Relaxed crystal structures

CrPt (P4/mmm), relaxed in PBEsol:
{"group": "P4/mmm", "cell": {"a": 2.711, "c": 21.817}, "sites": [["Cr", "1a", 0, 0, 0], ["Cr", "2h", 0.5, 0.5, 0.065], ["Pt", "2g", 0, 0, 0.1508], ["Cr", "2h", 0.5, 0.5, 0.2377], ["Pt", "2g", 0, 0, 0.3195], ["Pt", "2h", 0.5, 0.5, 0.4177], ["Cr", "1b", 0, 0, 0.5]]}
